Relaxed structures from a DFT study of these cases:
- pseudomorphic Pt on Ir(100)
- Pt (Fm-3m)

They can include metastable forms and reference structures, such as a clean host or a free molecule. Learned potentials proposed many of the starting structures, and made any amorphous part.

Whole layers (Ir9Pt), relaxed in r2SCAN+rVV10 with the first 2 atoms held:
10
Lattice="2.7111 0 0 0 2.7111 0 0 0 37.3" pbc="T T F"
Ir 0 0 2
Ir 1.355 1.355 3.917
Ir 0 0 5.827
Ir 1.355 1.355 7.758
Ir 0 0 9.671
Ir 1.355 1.355 11.58
Ir 0 0 13.501
Ir 1.355 1.355 15.436
Ir 0 0 17.307
Pt 1.355 1.355 19.229

Whole layers (Ir9Pt), relaxed in PBEsol with the first 2 atoms held:
10
Lattice="2.7085 0 0 0 2.7085 0 0 0 37.2649" pbc="T T F"
Ir 0 0 1.998
Ir 1.354 1.354 3.913
Ir 0 0 5.821
Ir 1.354 1.354 7.751
Ir 2.708 2.708 9.662
Ir 1.354 1.354 11.571
Ir 2.708 2.708 13.491
Ir 1.354 1.354 15.423
Ir 2.708 2.708 17.294
Pt 1.354 1.354 19.205

Whole layers (Ir9Pt), relaxed in rev-vdW-DF2 with the first 2 atoms held:
10
Lattice="2.7288 0 0 0 2.7288 0 0 0 37.5443" pbc="T T F"
Ir 0 0 2.013
Ir 1.364 1.364 3.943
Ir 0 0 5.864
Ir 1.364 1.364 7.808
Ir 0 0 9.733
Ir 1.364 1.364 11.655
Ir 0 0 13.588
Ir 1.364 1.364 15.535
Ir 0 0 17.418
Pt 1.364 1.364 19.355

Whole layers (Ir9Pt), relaxed in RPBE with the first 2 atoms held:
10
Lattice="2.7481 0 0 0 2.7481 0 0 0 37.8099" pbc="T T F"
Ir 0 0 2.027
Ir 1.374 1.374 3.97
Ir 0 0 5.904
Ir 1.374 1.374 7.862
Ir 0 0 9.8
Ir 1.374 1.374 11.735
Ir 0 0 13.682
Ir 1.374 1.374 15.644
Ir 0 0 17.537
Pt 1.374 1.374 19.49

Whole layers (Ir9Pt2), relaxed in r2SCAN+rVV10 with the first 2 atoms held:
11
Lattice="2.7111 0 0 0 2.7111 0 0 0 37.3" pbc="T T F"
Ir 0 0 2
Ir 1.355 1.355 3.917
Ir 2.711 2.711 5.827
Ir 1.355 1.355 7.758
Ir 2.71 2.71 9.67
Ir 1.355 1.355 11.581
Ir 2.71 2.71 13.5
Ir 1.354 1.354 15.433
Ir 2.71 2.71 17.309
Pt 1.355 1.355 19.267
Pt 2.71 2.71 21.276

Whole layers (Ir9Pt2), relaxed in PBEsol with the first 2 atoms held:
11
Lattice="2.7085 0 0 0 2.7085 0 0 0 37.2649" pbc="T T F"
Ir 0 0 1.998
Ir 1.354 1.354 3.913
Ir 0 0 5.82
Ir 1.354 1.354 7.748
Ir 0 0 9.658
Ir 1.354 1.354 11.567
Ir 0 0 13.483
Ir 1.354 1.354 15.413
Ir 0 0 17.288
Pt 1.355 1.355 19.242
Pt 0.001 0.001 21.236

Whole layers (Ir9Pt2), relaxed in rev-vdW-DF2 with the first 2 atoms held:
11
Lattice="2.7288 0 0 0 2.7288 0 0 0 37.5443" pbc="T T F"
Ir 0 0 2.013
Ir 1.364 1.364 3.943
Ir 2.728 2.728 5.863
Ir 1.363 1.363 7.805
Ir 2.727 2.727 9.728
Ir 1.363 1.363 11.65
Ir 2.727 2.727 13.581
Ir 1.362 1.362 15.524
Ir 2.726 2.726 17.413
Pt 1.361 1.361 19.385
Pt 2.726 2.726 21.409

Whole layers (Ir9Pt2), relaxed in RPBE with the first 2 atoms held:
11
Lattice="2.7481 0 0 0 2.7481 0 0 0 37.8099" pbc="T T F"
Ir 0 0 2.027
Ir 1.374 1.374 3.97
Ir 0 0 5.904
Ir 1.373 1.373 7.861
Ir 2.747 2.747 9.799
Ir 1.373 1.373 11.735
Ir 2.747 2.747 13.68
Ir 1.373 1.373 15.639
Ir 2.747 2.747 17.538
Pt 1.373 1.373 19.53
Pt 2.747 2.747 21.579

Whole layers (Ir9Pt3), relaxed in r2SCAN+rVV10 with the first 2 atoms held:
12
Lattice="2.7111 0 0 0 2.7111 0 0 0 37.3" pbc="T T F"
Ir 0 0 2
Ir 1.355 1.355 3.917
Ir 0.001 0.001 5.828
Ir 1.357 1.357 7.758
Ir 0.002 0.002 9.67
Ir 1.358 1.358 11.581
Ir 0.003 0.003 13.501
Ir 1.359 1.359 15.43
Ir 0.003 0.003 17.304
Pt 1.359 1.359 19.274
Pt 0.004 0.004 21.324
Pt 1.359 1.359 23.32

Whole layers (Ir9Pt3), relaxed in PBEsol with the first 2 atoms held:
12
Lattice="2.7085 0 0 0 2.7085 0 0 0 37.2649" pbc="T T F"
Ir 0 0 1.998
Ir 1.354 1.354 3.913
Ir 0 0 5.82
Ir 1.355 1.355 7.749
Ir 0.001 0.001 9.659
Ir 1.355 1.355 11.569
Ir 0.001 0.001 13.487
Ir 1.355 1.355 15.414
Ir 0.001 0.001 17.287
Pt 1.354 1.354 19.253
Pt 2.708 2.708 21.294
Pt 1.354 1.354 23.276

Whole layers (Ir9Pt3), relaxed in rev-vdW-DF2 with the first 2 atoms held:
12
Lattice="2.7288 0 0 0 2.7288 0 0 0 37.5443" pbc="T T F"
Ir 0 0 2.013
Ir 1.364 1.364 3.943
Ir 0 0 5.865
Ir 1.364 1.364 7.808
Ir 2.728 2.728 9.733
Ir 1.364 1.364 11.657
Ir 2.728 2.728 13.589
Ir 1.363 1.363 15.531
Ir 2.727 2.727 17.418
Pt 1.362 1.362 19.403
Pt 2.726 2.726 21.47
Pt 1.361 1.361 23.483

Whole layers (Ir9Pt3), relaxed in RPBE with the first 2 atoms held:
12
Lattice="2.7481 0 0 0 2.7481 0 0 0 37.8099" pbc="T T F"
Ir 0 0 2.027
Ir 1.374 1.374 3.97
Ir 0 0 5.905
Ir 1.374 1.374 7.863
Ir 0 0 9.8
Ir 1.374 1.374 11.738
Ir 0 0 13.684
Ir 1.374 1.374 15.64
Ir 0 0 17.537
Pt 1.374 1.374 19.54
Pt 2.747 2.747 21.634
Pt 1.373 1.373 23.671

Whole layers (Ir9Pt), relaxed in r2SCAN+rVV10 with the first 2 atoms held:
10
Lattice="2.7111 0 0 0 2.7111 0 0 0 37.3" pbc="T T F"
Ir 0 0 2
Ir 1.355 1.355 3.917
Ir 0 0 5.828
Ir 1.355 1.355 7.757
Ir 0 0 9.668
Ir 1.355 1.355 11.582
Ir 0 0 13.508
Ir 1.355 1.355 15.394
Pt 0 0 17.381
Ir 1.355 1.355 19.289

Whole layers (Ir9Pt), relaxed in PBEsol with the first 2 atoms held:
10
Lattice="2.7085 0 0 0 2.7085 0 0 0 37.2649" pbc="T T F"
Ir 0 0 1.998
Ir 1.354 1.354 3.913
Ir 0 0 5.821
Ir 1.354 1.354 7.748
Ir 0 0 9.658
Ir 1.354 1.354 11.57
Ir 0 0 13.494
Ir 1.354 1.354 15.379
Pt 0 0 17.361
Ir 1.354 1.354 19.263

Whole layers (Ir9Pt), relaxed in rev-vdW-DF2 with the first 2 atoms held:
10
Lattice="2.7288 0 0 0 2.7288 0 0 0 37.5443" pbc="T T F"
Ir 0 0 2.013
Ir 1.364 1.364 3.943
Ir 0 0 5.865
Ir 1.364 1.364 7.806
Ir 0 0 9.73
Ir 1.364 1.364 11.656
Ir 0 0 13.595
Ir 1.364 1.364 15.493
Pt 0 0 17.494
Ir 1.364 1.364 19.419

Whole layers (Ir9Pt), relaxed in RPBE with the first 2 atoms held:
10
Lattice="2.7481 0 0 0 2.7481 0 0 0 37.8099" pbc="T T F"
Ir 0 0 2.027
Ir 1.374 1.374 3.97
Ir 0 0 5.905
Ir 1.374 1.374 7.861
Ir 0 0 9.799
Ir 1.374 1.374 11.739
Ir 0 0 13.692
Ir 1.374 1.374 15.601
Pt 0 0 17.623
Ir 1.374 1.374 19.563
